Relaxed surfaces of MoS2 (P-3m1)

Miller indices refer to the conventional cell with roughly a = 3.2 Å, c = 6.2 Å. A slab's termination, or an adsorbate's site, needn't be the most stable one. Unless it was free, the lattice is the bulk crystal's, which may come from another functional.

A (0001) slab with O added as an adsorbate (6 Mo, 1 O and 12 S atoms), relaxed in RPBE with the first 9 atoms held:
19
Lattice="0 5.5759 0 -4.8288 2.7879 0 0 0 23.6737" pbc="T T F"
S -1.61 0.929 4.931
S -3.219 3.717 4.931
S 0 3.717 4.931
Mo 0 0 6.513
Mo -1.61 2.788 6.513
Mo -3.219 5.576 6.513
S -3.219 1.859 8.096
S 0 1.859 8.096
S -1.61 4.647 8.096
S -3.185 3.633 13.153
S 0 3.692 13.154
S -1.644 6.421 13.153
Mo 0 0.114 14.724
Mo -1.456 2.634 14.724
Mo -3.373 5.422 14.724
S -1.61 4.582 16.236
S -3.219 7.37 16.236
S 0 1.794 16.357
O 0 1.795 17.84

A (0001) slab (6 Mo and 12 S atoms), relaxed in RPBE with the first 9 atoms held:
18
Lattice="0 5.5759 0 -4.8288 2.7879 0 0 0 23.6737" pbc="T T F"
S -1.61 0.929 4.931
S -3.219 3.717 4.931
S 0 3.717 4.931
Mo 0 0 6.513
Mo -1.61 2.788 6.513
Mo -3.219 5.576 6.513
S -3.219 1.859 8.096
S 0 1.859 8.096
S -1.61 4.647 8.096
S -3.19 3.662 13.266
S 0 3.713 13.267
S -1.639 6.45 13.266
Mo 0 0.191 14.84
Mo -1.412 2.636 14.84
Mo -3.417 5.424 14.84
S -1.61 4.609 16.319
S -3.219 7.397 16.319
S 0 1.821 16.563

A (0001) slab with CO added as an adsorbate (1 C, 6 Mo, 1 O and 12 S atoms), relaxed in RPBE with the first 9 atoms held:
20
Lattice="0 5.5759 0 -4.8288 2.7879 0 0 0 23.6737" pbc="T T F"
S -1.61 0.929 4.931
S -3.219 3.717 4.931
S 0 3.717 4.931
Mo 0 0 6.513
Mo -1.61 2.788 6.513
Mo -3.219 5.576 6.513
S -3.219 1.859 8.096
S 0 1.859 8.096
S -1.61 4.647 8.096
S -1.645 0.951 12.846
S -0.035 3.739 12.846
S -3.254 3.739 13.297
Mo -1.394 2.666 14.509
Mo -0.286 5.453 14.509
Mo -3.255 5.887 14.509
S -3.254 1.971 16.102
S -4.786 4.624 16.102
S -1.723 4.624 16.102
C -4.468 6.229 20.304
O -3.45 5.854 20.653

A (0001) slab with O added as an adsorbate (6 Mo, 1 O and 12 S atoms), relaxed in RPBE with the first 9 atoms held:
19
Lattice="0 5.5759 0 -4.8288 2.7879 0 0 0 23.6737" pbc="T T F"
S -1.61 0.929 4.931
S -3.219 3.717 4.931
S 0 3.717 4.931
Mo 0 0 6.513
Mo -1.61 2.788 6.513
Mo -3.219 5.576 6.513
S -3.219 1.859 8.096
S 0 1.859 8.096
S -1.61 4.647 8.096
S -1.61 0.936 12.887
S -0.004 3.717 12.887
S -3.225 3.722 13.322
Mo -0.262 5.425 14.542
Mo -3.217 5.882 14.542
Mo -1.389 2.662 14.56
S -3.232 1.96 16.143
S -4.767 4.613 16.102
S -1.702 4.61 16.143
O -4.66 4.551 17.585

A (01-13) slab (6 Mo and 12 S atoms), relaxed in RPBE with the first 8 atoms held:
18
Lattice="3.2192 0 0 -1.6096 10.2767 0 0 0 24.1409" pbc="T T F"
S 0 0.606 10.371
S 1.61 6.201 10.53
Mo 0 4.538 11.26
S 1.61 2.875 11.991
S 0 8.47 12.15
Mo 1.61 6.807 12.88
S 0 5.144 13.611
S 0 0.463 13.77
S 1.61 1.672 7.234
S 0 8.753 7.663
Mo 0 0.138 8.139
S 0 4.017 8.854
Mo 1.61 2.433 9.692
Mo 0 8.912 14.449
S 1.61 7.328 15.287
Mo 0 0.93 16.002
S 1.61 2.592 16.478
S 0 9.673 16.907

A (01-13) slab (6 Mo and 12 S atoms), relaxed in RPBE with the first 9 atoms held:
18
Lattice="3.2192 0 0 -1.6096 10.2767 0 0 0 24.1409" pbc="T T F"
S 1.61 1.672 5.984
S 0 8.753 6.413
Mo 0 0.138 6.889
S 0 4.017 7.604
Mo 1.61 2.433 8.442
S 0 0.606 9.121
S 1.61 6.201 9.28
Mo 0 4.538 10.01
S 1.61 2.875 10.741
S 0 8.61 11.11
Mo 1.61 7.001 11.896
S 0 5.197 12.339
S 0 0.375 13.093
Mo 0 8.777 13.5
S 1.61 7.145 14.256
Mo 0 0.641 15.357
S 1.61 2.234 16.018
S 0 9.288 16.066

A (0001) slab with H added as an adsorbate (1 H, 6 Mo and 12 S atoms), relaxed in RPBE with the first 9 atoms held:
19
Lattice="0 5.5759 0 -4.8288 2.7879 0 0 0 23.6737" pbc="T T F"
S -1.61 0.929 4.931
S -3.219 3.717 4.931
S 0 3.717 4.931
Mo 0 0 6.513
Mo -1.61 2.788 6.513
Mo -3.219 5.576 6.513
S -3.219 1.859 8.096
S 0 1.859 8.096
S -1.61 4.647 8.096
S -3.314 3.703 13.026
S -4.82 6.625 13.031
S -1.784 1.071 13.064
Mo -1.507 3.1 14.598
Mo -3.256 5.374 14.621
Mo -0.341 5.729 14.561
S -3.101 1.831 16.179
S -0.086 1.95 16.208
S -1.694 4.72 16.296
H -4.286 7.948 16.596

A (01-13) slab with H added as an adsorbate (1 H, 12 Mo and 24 S atoms), relaxed in r2SCAN with the first 18 atoms held:
37
Lattice="6.4384 0 0 -1.6096 10.2767 0 0 0 24.1121" pbc="T T F"
S 1.61 1.607 6.008
S 4.829 1.607 6.008
S 0 8.707 6.516
S 3.219 8.707 6.516
Mo 0 0.091 6.909
Mo 3.219 0.091 6.909
S 0 3.994 7.61
S 3.219 3.994 7.61
Mo 1.61 2.434 8.439
Mo 4.829 2.434 8.439
S 0 0.616 9.092
S 3.219 0.616 9.092
S 1.61 6.191 9.28
S 4.829 6.191 9.28
Mo 0 4.538 9.996
Mo 3.219 4.538 9.996
S 1.61 2.885 10.712
S 4.829 2.885 10.712
S 0.021 8.504 10.932
S 3.205 8.659 10.867
Mo 1.79 7.022 11.745
Mo 4.642 7.047 11.777
S -0.016 5.382 12.219
S 3.235 5.2 12.342
S 3.193 0.6 12.517
S -0.023 0.437 12.567
Mo 0.187 9.028 13.218
Mo 3.005 9.115 13.315
S 4.827 7.54 14.008
S 1.607 7.333 14.07
S 1.581 2.664 14.591
Mo 6.195 0.921 14.71
Mo 3.432 0.954 14.735
S 4.834 2.755 15.044
S 3.184 9.565 15.678
S 0.005 9.943 15.683
H 1.574 3.087 15.869

A (01-13) slab with C added as an adsorbate (1 C, 12 Mo and 24 S atoms), relaxed in r2SCAN with the first 18 atoms held:
37
Lattice="6.4384 0 0 -1.6096 10.2767 0 0 0 24.1121" pbc="T T F"
S 1.61 1.607 6.008
S 4.829 1.607 6.008
S 0 8.707 6.516
S 3.219 8.707 6.516
Mo 0 0.091 6.909
Mo 3.219 0.091 6.909
S 0 3.994 7.61
S 3.219 3.994 7.61
Mo 1.61 2.434 8.439
Mo 4.829 2.434 8.439
S 0 0.616 9.092
S 3.219 0.616 9.092
S 1.61 6.191 9.28
S 4.829 6.191 9.28
Mo 0 4.538 9.996
Mo 3.219 4.538 9.996
S 1.61 2.885 10.712
S 4.829 2.885 10.712
S 0.039 8.453 10.84
S 3.212 8.651 10.832
Mo 1.816 6.946 11.692
Mo 4.585 6.902 11.654
S -0.013 5.329 12.23
S 3.22 5.135 12.383
S 3.175 0.644 12.521
S 0.038 0.411 12.6
Mo 0.226 8.978 13.02
Mo 2.96 9.069 13.206
S 4.863 7.596 13.907
S 1.591 7.335 14.041
Mo 0.09 0.852 14.791
Mo 3.124 0.857 14.848
S 4.837 2.44 15.201
S 1.504 2.642 15.339
S 3.194 9.674 15.633
S -0.088 9.894 16.175
C 1.858 1.317 16.441

A (01-13) slab with O added as an adsorbate (12 Mo, 1 O and 24 S atoms), relaxed in r2SCAN with the first 18 atoms held:
37
Lattice="6.4384 0 0 -1.6096 10.2767 0 0 0 24.1121" pbc="T T F"
S 1.61 1.607 6.008
S 4.829 1.607 6.008
S 0 8.707 6.516
S 3.219 8.707 6.516
Mo 0 0.091 6.909
Mo 3.219 0.091 6.909
S 0 3.994 7.61
S 3.219 3.994 7.61
Mo 1.61 2.434 8.439
Mo 4.829 2.434 8.439
S 0 0.616 9.092
S 3.219 0.616 9.092
S 1.61 6.191 9.28
S 4.829 6.191 9.28
Mo 0 4.538 9.996
Mo 3.219 4.538 9.996
S 1.61 2.885 10.712
S 4.829 2.885 10.712
S 3.203 8.625 10.848
S -0.047 8.438 11.002
Mo 1.87 6.828 11.631
Mo 4.618 6.927 11.737
S 0.004 5.306 12.25
S 3.225 5.082 12.384
S -0.093 0.609 12.537
S 3.113 0.418 12.646
Mo 3.384 8.982 13.199
Mo -0.348 9.016 13.273
S 1.553 7.507 13.892
S 4.744 7.263 14.092
Mo 0.066 0.997 14.77
Mo 2.966 0.97 14.796
S 1.538 2.731 14.837
O 1.592 4.151 15.213
S 4.733 2.494 15.341
S 3.154 9.775 15.602
S -0.096 9.628 15.676
